Relaxed structures from a DFT study of Se(SiMe3)2 adsorbed on hydroxylated α-Al2O3(0001), with 15.3 bridging OH per nm²

They can include metastable forms and reference structures, such as a clean host or a free molecule. Learned potentials proposed many of the starting structures, and made any amorphous part.

The free adsorbate (C6H18SeSi2), relaxed in r2SCAN+rVV10:
27
C6H18SeSi2
Se 1.238 -0.071 1.196
C -2.173 0.238 0.675
Si -0.661 1.213 1.185
C -0.454 2.696 0.067
C -0.844 1.784 2.953
H -2.129 -0.084 -0.367
H -2.302 -0.648 1.298
H -3.064 0.864 0.788
H -1.337 3.339 0.127
H -0.32 2.406 -0.976
H 0.415 3.285 0.364
H 0.043 2.325 3.287
H -0.997 0.94 3.628
H -1.702 2.455 3.048
C -0.11 -2.662 -0.612
Si 1.088 -1.237 -0.772
C 0.589 -0.146 -2.207
C 2.811 -1.899 -1.051
H -1.128 -2.322 -0.418
H 0.182 -3.322 0.207
H -0.121 -3.251 -1.534
H -0.43 0.23 -2.108
H 1.259 0.71 -2.304
H 0.639 -0.722 -3.135
H 3.141 -2.51 -0.209
H 2.837 -2.522 -1.949
H 3.531 -1.089 -1.179

A slab (Al49C6H39O84SeSi2), relaxed in r2SCAN+rVV10 with the first 35 atoms held:
181
Lattice="12.5758 0 0 -6.2879 10.891 0 0 0 31" pbc="T T F"
Al 0.001 0 5
Al 8.085 1.556 5
Al 3.594 3.112 5
Al -0.897 4.668 5
Al 7.187 6.224 5
Al 2.696 7.78 5
Al -1.796 9.335 5
O 11.002 0.59 5.137
O 1.299 1.069 5.137
O 3.871 1.453 5.137
O 6.511 2.146 5.137
O 9.383 2.625 5.137
O -0.621 3.009 5.137
O 2.019 3.702 5.137
O 4.892 4.181 5.137
O 7.464 4.565 5.137
O -2.472 5.258 5.137
O 0.401 5.737 5.137
O 2.972 6.121 5.137
O 5.612 6.814 5.137
O -4.091 7.293 5.137
O -1.519 7.677 5.137
O 1.121 8.369 5.137
O 3.994 8.848 5.137
O 6.565 9.233 5.137
O -3.37 9.925 5.137
O -0.498 10.404 5.137
O 2.074 10.789 5.137
Al 5.391 1.038 6.002
Al 0.899 2.594 6.002
Al 8.984 4.149 6.002
Al 4.492 5.705 6.002
Al 0.001 7.261 6.002
Al -4.49 8.817 6.002
Al 3.594 10.373 6.002
Al 2.696 0.519 6.281
Al 10.78 2.075 6.281
Al 6.289 3.631 6.281
Al 1.797 5.187 6.281
Al -2.694 6.743 6.281
Al 5.39 8.298 6.282
Al 0.899 9.854 6.281
O 4.275 0.066 7.281
O 6.789 0.559 7.278
O 9.598 0.933 7.279
O -0.216 1.621 7.28
O 2.297 2.115 7.278
O 5.107 2.489 7.278
O 7.869 3.178 7.28
O 10.382 3.671 7.278
O 0.615 4.044 7.277
O 3.377 4.733 7.28
O 5.891 5.227 7.278
O 8.699 5.601 7.28
O -1.116 6.289 7.281
O 1.398 6.783 7.278
O 4.208 7.156 7.28
O 6.97 7.845 7.282
O -3.092 8.338 7.28
O -0.284 8.712 7.279
O 2.479 9.4 7.28
O 4.992 9.893 7.278
O -4.774 10.268 7.28
Al 8.086 1.554 8.15
Al 3.594 3.111 8.15
Al -0.896 4.667 8.15
Al 7.187 6.222 8.151
Al 2.695 7.777 8.153
Al -1.795 9.335 8.151
Al -6.287 10.889 8.15
Al 5.388 1.039 8.611
Al 0.897 2.595 8.61
Al 8.981 4.151 8.611
Al 4.487 5.707 8.613
Al -0.001 7.261 8.612
Al -4.494 8.817 8.612
Al 3.59 10.37 8.611
O 8.361 0.121 9.464
O 11.185 0.476 9.466
O 1.112 0.965 9.466
O 3.868 1.676 9.462
O 6.696 2.034 9.467
O 9.196 2.52 9.463
O -0.622 3.231 9.461
O 2.201 3.588 9.471
O 4.707 4.075 9.463
O 7.463 4.789 9.466
O -2.291 5.145 9.472
O 0.211 5.627 9.461
O 2.967 6.343 9.463
O 5.796 6.701 9.469
O 8.299 7.188 9.468
O -1.52 7.901 9.468
O 1.303 8.261 9.464
O 3.807 8.743 9.468
O 6.564 9.456 9.466
O -3.187 9.814 9.47
O -0.685 10.302 9.467
Al 2.696 0.519 10.386
Al 10.778 2.072 10.378
Al 6.291 3.63 10.386
Al 1.794 5.184 10.398
Al -2.693 6.741 10.389
Al 5.388 8.296 10.392
Al 0.901 9.852 10.385
Al 12.554 0.019 10.721
Al 8.063 1.576 10.721
Al 3.575 3.134 10.717
Al -0.915 4.683 10.719
Al 7.163 6.243 10.722
Al 2.67 7.795 10.727
Al -1.819 9.357 10.721
O 6.943 0.443 11.615
H 4.823 0.603 11.645
O 9.605 1.1 11.567
O -0.419 1.548 11.621
O 2.456 2 11.618
H 0.328 2.172 11.618
O 5.119 2.65 11.558
O 7.663 3.096 11.63
O -2.043 3.549 11.605
O 0.616 4.216 11.585
O 3.174 4.654 11.619
O 6.04 5.11 11.61
H 3.913 5.284 11.647
O 8.704 5.772 11.58
O -1.316 6.21 11.627
O 1.526 6.672 11.579
H -0.552 6.813 11.632
O 4.213 7.321 11.567
O 6.764 7.765 11.632
O -2.946 8.225 11.61
H 7.516 8.382 11.65
O -0.281 8.889 11.579
O 2.271 9.32 11.629
O 5.141 9.781 11.611
H 3.028 9.93 11.649
O -4.769 10.44 11.574
O -2.218 10.879 11.631
H 8.416 3.711 11.658
H 7.36 0.152 12.43
H 2.875 1.7 12.428
H -1.634 3.246 12.419
H 6.429 4.819 12.438
H -2.555 7.956 12.445
H 5.531 9.492 12.44
H 9.768 1.371 12.47
H 5.301 2.872 12.471
H 0.768 4.522 12.487
H 8.836 6.077 12.478
H 1.779 6.423 12.474
H 4.366 7.552 12.482
H -0.128 9.21 12.468
H -4.614 10.722 12.475
H 3.631 3.643 13.678
H -1.982 4.963 13.673
H 0.697 2.225 13.831
H -0.93 7.704 13.919
C 3.713 3.323 14.721
C -1.978 4.771 14.748
H 4.077 2.291 14.759
C 0.878 2.152 14.905
H -1.748 3.717 14.917
Se 1.395 5.589 14.884
C -1.107 7.664 14.996
H 1.32 1.169 15.107
H 9.589 4.952 15.133
H 4.448 3.962 15.217
H -2.147 7.947 15.188
H -0.086 2.181 15.418
Si 2.038 3.475 15.528
H -0.458 8.396 15.48
Si -0.772 5.921 15.58
C 2.178 3.367 17.388
C -0.904 5.778 17.439
H 2.611 2.403 17.671
H 2.822 4.156 17.78
H -0.79 4.743 17.767
H -1.889 6.121 17.768
H 1.207 3.452 17.877
H -0.146 6.378 17.944

A slab (Al49C6H39O84SeSi2), relaxed in r2SCAN+rVV10 with the first 35 atoms held:
181
Lattice="12.5758 0 0 -6.2879 10.891 0 0 0 31" pbc="T T F"
Al 0.001 0 5
Al 8.085 1.556 5
Al 3.594 3.112 5
Al -0.897 4.668 5
Al 7.187 6.224 5
Al 2.696 7.78 5
Al -1.796 9.335 5
O 11.002 0.59 5.137
O 1.299 1.069 5.137
O 3.871 1.453 5.137
O 6.511 2.146 5.137
O 9.383 2.625 5.137
O -0.621 3.009 5.137
O 2.019 3.702 5.137
O 4.892 4.181 5.137
O 7.464 4.565 5.137
O -2.472 5.258 5.137
O 0.401 5.737 5.137
O 2.972 6.121 5.137
O 5.612 6.814 5.137
O -4.091 7.293 5.137
O -1.519 7.677 5.137
O 1.121 8.369 5.137
O 3.994 8.848 5.137
O 6.565 9.233 5.137
O -3.37 9.925 5.137
O -0.498 10.404 5.137
O 2.074 10.789 5.137
Al 5.391 1.038 6.002
Al 0.899 2.594 6.002
Al 8.984 4.149 6.002
Al 4.492 5.705 6.002
Al 0.001 7.261 6.002
Al -4.49 8.817 6.002
Al 3.594 10.373 6.002
Al 2.696 0.519 6.281
Al 10.78 2.075 6.281
Al 6.289 3.631 6.281
Al 1.797 5.187 6.281
Al -2.694 6.743 6.281
Al 5.39 8.298 6.281
Al 0.899 9.854 6.281
O 4.275 0.065 7.281
O 6.789 0.559 7.278
O 9.598 0.933 7.279
O -0.216 1.621 7.28
O 2.297 2.116 7.278
O 5.107 2.489 7.278
O 7.868 3.177 7.28
O 10.382 3.671 7.278
O 0.615 4.045 7.279
O 3.376 4.733 7.28
O 5.891 5.227 7.278
O 8.7 5.601 7.279
O -1.115 6.289 7.28
O 1.399 6.783 7.278
O 4.208 7.156 7.279
O 6.97 7.845 7.281
O -3.092 8.338 7.279
O -0.284 8.712 7.28
O 2.479 9.401 7.28
O 4.992 9.894 7.278
O -4.774 10.268 7.279
Al 3.595 3.111 8.15
Al -0.897 4.667 8.15
Al -6.287 10.89 8.15
Al 8.086 1.555 8.151
Al 7.188 6.222 8.151
Al 2.696 7.778 8.15
Al -1.795 9.334 8.152
Al 5.387 1.038 8.611
Al 0.896 2.594 8.61
Al 8.98 4.15 8.612
Al 4.489 5.706 8.611
Al -0.002 7.262 8.611
Al -4.494 8.818 8.612
Al 3.591 10.373 8.611
O 8.361 0.12 9.464
O 11.185 0.478 9.468
O 1.112 0.965 9.464
O 3.867 1.675 9.462
O 6.695 2.033 9.467
O 9.196 2.519 9.464
O -0.622 3.232 9.463
O 2.202 3.589 9.471
O 4.704 4.076 9.463
O 7.462 4.789 9.464
O -2.289 5.147 9.468
O 0.213 5.632 9.465
O 2.97 6.343 9.463
O 5.796 6.701 9.468
O 8.299 7.189 9.467
O -1.52 7.9 9.467
O 1.305 8.258 9.467
O 3.807 8.743 9.466
O 6.561 9.455 9.461
O -3.186 9.812 9.47
O -0.685 10.3 9.468
Al 2.693 0.516 10.387
Al 10.779 2.073 10.387
Al 6.29 3.629 10.386
Al 1.798 5.186 10.387
Al -2.694 6.741 10.388
Al 5.391 8.297 10.389
Al 0.901 9.853 10.386
Al 12.553 0.019 10.719
Al 8.063 1.577 10.723
Al 3.573 3.129 10.719
Al -0.921 4.685 10.719
Al 7.163 6.244 10.723
Al 2.674 7.8 10.721
Al -1.818 9.356 10.724
O 6.941 0.443 11.615
H 4.824 0.603 11.647
O 9.605 1.099 11.57
O -0.418 1.543 11.628
O 2.451 1.998 11.614
H 0.332 2.161 11.638
O 5.117 2.655 11.558
O 7.663 3.098 11.627
O -2.051 3.554 11.598
H 8.418 3.711 11.649
O 0.621 4.216 11.572
O 3.173 4.649 11.632
O 6.038 5.111 11.61
O 8.705 5.77 11.571
O -1.318 6.206 11.635
O 1.547 6.668 11.601
H -0.564 6.82 11.648
O 4.213 7.322 11.568
O 6.763 7.766 11.629
O -2.939 8.222 11.615
O -0.277 8.879 11.572
O 2.272 9.32 11.629
O 5.141 9.78 11.61
O -4.77 10.433 11.56
O -2.217 10.878 11.634
H 3.926 5.266 11.652
H 7.513 8.384 11.651
H 3.027 9.933 11.651
H 7.351 0.154 12.434
H 2.858 1.693 12.429
H -1.679 3.283 12.441
H 6.427 4.823 12.439
H 1.932 6.397 12.439
H -2.535 7.932 12.436
H 5.533 9.499 12.44
H 9.775 1.36 12.474
H 5.271 2.919 12.465
H 0.758 4.517 12.47
H 8.86 6.041 12.476
H 4.378 7.575 12.476
H -0.11 9.156 12.472
H -4.629 10.695 12.47
H -0.133 3.006 14.009
H 3.599 3.29 13.983
H 1.28 1.191 14.07
H -1.165 4.446 14.135
H 2.275 5.048 14.08
H -3.712 10.867 14.223
H 4.8 2.022 14.301
H 1.162 6.404 14.381
C -0.627 3.683 14.71
C 1.898 0.635 14.78
C 4.111 2.733 14.772
C 1.744 5.606 14.857
H -1.356 3.102 15.28
H 1.237 0.011 15.384
H 4.698 3.439 15.362
H 2.493 6.074 15.499
Si 2.941 1.756 15.855
Si 0.575 4.542 15.857
H 4.566 0.014 16.493
H -0.965 6.361 16.487
C 3.931 0.712 17.046
C -0.376 5.625 17.043
Se 1.676 3.078 17.231
H 3.28 0.13 17.701
H 4.574 1.329 17.674
H -1.063 5.037 17.655
H 0.294 6.166 17.713

A slab (Al49C6H39O84SeSi2), relaxed in r2SCAN+rVV10 with the first 35 atoms held:
181
Lattice="12.5758 0 0 -6.2879 10.891 0 0 0 31" pbc="T T F"
Al 0.001 0 5
Al 8.085 1.556 5
Al 3.594 3.112 5
Al -0.897 4.668 5
Al 7.187 6.224 5
Al 2.696 7.78 5
Al -1.796 9.335 5
O 11.002 0.59 5.137
O 1.299 1.069 5.137
O 3.871 1.453 5.137
O 6.511 2.146 5.137
O 9.383 2.625 5.137
O -0.621 3.009 5.137
O 2.019 3.702 5.137
O 4.892 4.181 5.137
O 7.464 4.565 5.137
O -2.472 5.258 5.137
O 0.401 5.737 5.137
O 2.972 6.121 5.137
O 5.612 6.814 5.137
O -4.091 7.293 5.137
O -1.519 7.677 5.137
O 1.121 8.369 5.137
O 3.994 8.848 5.137
O 6.565 9.233 5.137
O -3.37 9.925 5.137
O -0.498 10.404 5.137
O 2.074 10.789 5.137
Al 5.391 1.038 6.002
Al 0.899 2.594 6.002
Al 8.984 4.149 6.002
Al 4.492 5.705 6.002
Al 0.001 7.261 6.002
Al -4.49 8.817 6.002
Al 3.594 10.373 6.002
Al 2.695 0.519 6.28
Al 10.78 2.075 6.281
Al 6.289 3.631 6.281
Al 1.797 5.187 6.281
Al -2.694 6.742 6.281
Al 5.39 8.299 6.281
Al 0.899 9.854 6.28
O 4.276 0.066 7.28
O 6.789 0.559 7.279
O 9.598 0.933 7.28
O -0.216 1.621 7.28
O 2.298 2.115 7.277
O 5.107 2.489 7.279
O 7.868 3.177 7.282
O 10.381 3.671 7.277
O 0.615 4.044 7.278
O 3.377 4.733 7.281
O 5.891 5.227 7.279
O 8.699 5.6 7.279
O -1.115 6.289 7.28
O 1.399 6.783 7.278
O 4.208 7.156 7.28
O 6.97 7.845 7.281
O -3.092 8.338 7.278
O -0.283 8.713 7.279
O 2.478 9.401 7.28
O 4.992 9.894 7.278
O -4.775 10.268 7.279
Al -1.795 9.334 8.149
Al 8.086 1.554 8.152
Al 3.593 3.11 8.15
Al -0.897 4.667 8.15
Al 7.187 6.222 8.152
Al 2.696 7.779 8.151
Al -6.287 10.89 8.151
Al 5.388 1.039 8.611
Al 0.895 2.595 8.612
Al 8.981 4.15 8.612
Al 4.487 5.705 8.612
Al -0.002 7.26 8.611
Al -4.494 8.817 8.611
Al 3.591 10.373 8.612
O 8.36 0.12 9.465
O 11.185 0.477 9.469
O 1.112 0.965 9.465
O 3.869 1.675 9.463
O 6.696 2.033 9.47
O 9.196 2.52 9.468
O -0.625 3.23 9.461
O 2.204 3.587 9.468
O 4.707 4.075 9.466
O 7.462 4.788 9.466
O -2.29 5.145 9.468
O 0.213 5.628 9.459
O 2.969 6.342 9.466
O 5.795 6.7 9.471
O 8.298 7.187 9.466
O -1.521 7.902 9.464
O 1.302 8.258 9.469
O 3.806 8.743 9.464
O 6.564 9.456 9.464
O -3.187 9.816 9.465
O -0.684 10.301 9.467
Al 2.694 0.518 10.384
Al 10.781 2.074 10.389
Al 6.291 3.629 10.386
Al 1.792 5.181 10.396
Al -2.693 6.74 10.387
Al 5.39 8.298 10.385
Al 0.899 9.851 10.387
Al 12.553 0.023 10.722
Al 8.064 1.576 10.724
Al 3.573 3.13 10.72
Al -0.916 4.683 10.72
Al 7.165 6.245 10.725
Al 2.672 7.79 10.722
Al -1.821 9.355 10.717
O 6.945 0.44 11.621
H 4.819 0.602 11.649
O 9.605 1.099 11.571
O -0.423 1.543 11.628
O 2.452 1.997 11.613
O 5.117 2.65 11.563
O 7.663 3.097 11.632
O -2.043 3.557 11.614
O 0.621 4.212 11.565
O 3.176 4.652 11.625
O 6.043 5.109 11.618
H 3.922 5.275 11.629
O 8.707 5.77 11.574
O -1.314 6.214 11.614
O 1.535 6.67 11.596
H -0.553 6.821 11.621
O 4.216 7.33 11.568
O 6.764 7.767 11.629
O -2.955 8.228 11.597
H 7.52 8.38 11.645
O -0.284 8.888 11.582
O 2.278 9.319 11.623
O 5.143 9.779 11.614
H 3.033 9.932 11.644
O -4.77 10.438 11.57
O -2.22 10.875 11.631
H 0.324 2.165 11.656
H 8.419 3.709 11.652
H 7.365 0.148 12.434
H 2.852 1.695 12.432
H -1.639 3.281 12.441
H 6.455 4.812 12.433
H 5.552 9.488 12.432
H 9.777 1.364 12.473
H 5.296 2.884 12.473
H 0.772 4.473 12.48
H 8.872 6.037 12.478
H 1.805 6.382 12.474
H 4.36 7.628 12.465
H -2.603 7.981 12.455
H -0.165 9.211 12.475
H -4.612 10.715 12.473
H 4.414 6.003 13.713
H 3.468 3.295 13.828
H -1.414 6.965 13.761
H 1.561 8.552 13.773
C 4.322 6.214 14.781
C -1.443 7.338 14.79
H -1.837 8.36 14.798
C 1.335 8.659 14.837
C 3.624 3.271 14.91
Se 0.998 5.19 14.899
H 3.978 7.242 14.91
H 0.808 9.61 14.979
H 4.673 3.033 15.112
H 5.321 6.139 15.224
H 3.004 2.481 15.337
H -2.129 6.705 15.358
H 2.282 8.74 15.375
Si 0.274 7.285 15.523
Si 3.186 4.961 15.569
C 3.316 5.042 17.431
C 0.193 7.43 17.384
H 4.325 4.758 17.745
H -0.287 8.374 17.66
H 3.127 6.05 17.804
H -0.387 6.615 17.819
H 1.184 7.42 17.839
H 2.606 4.367 17.91
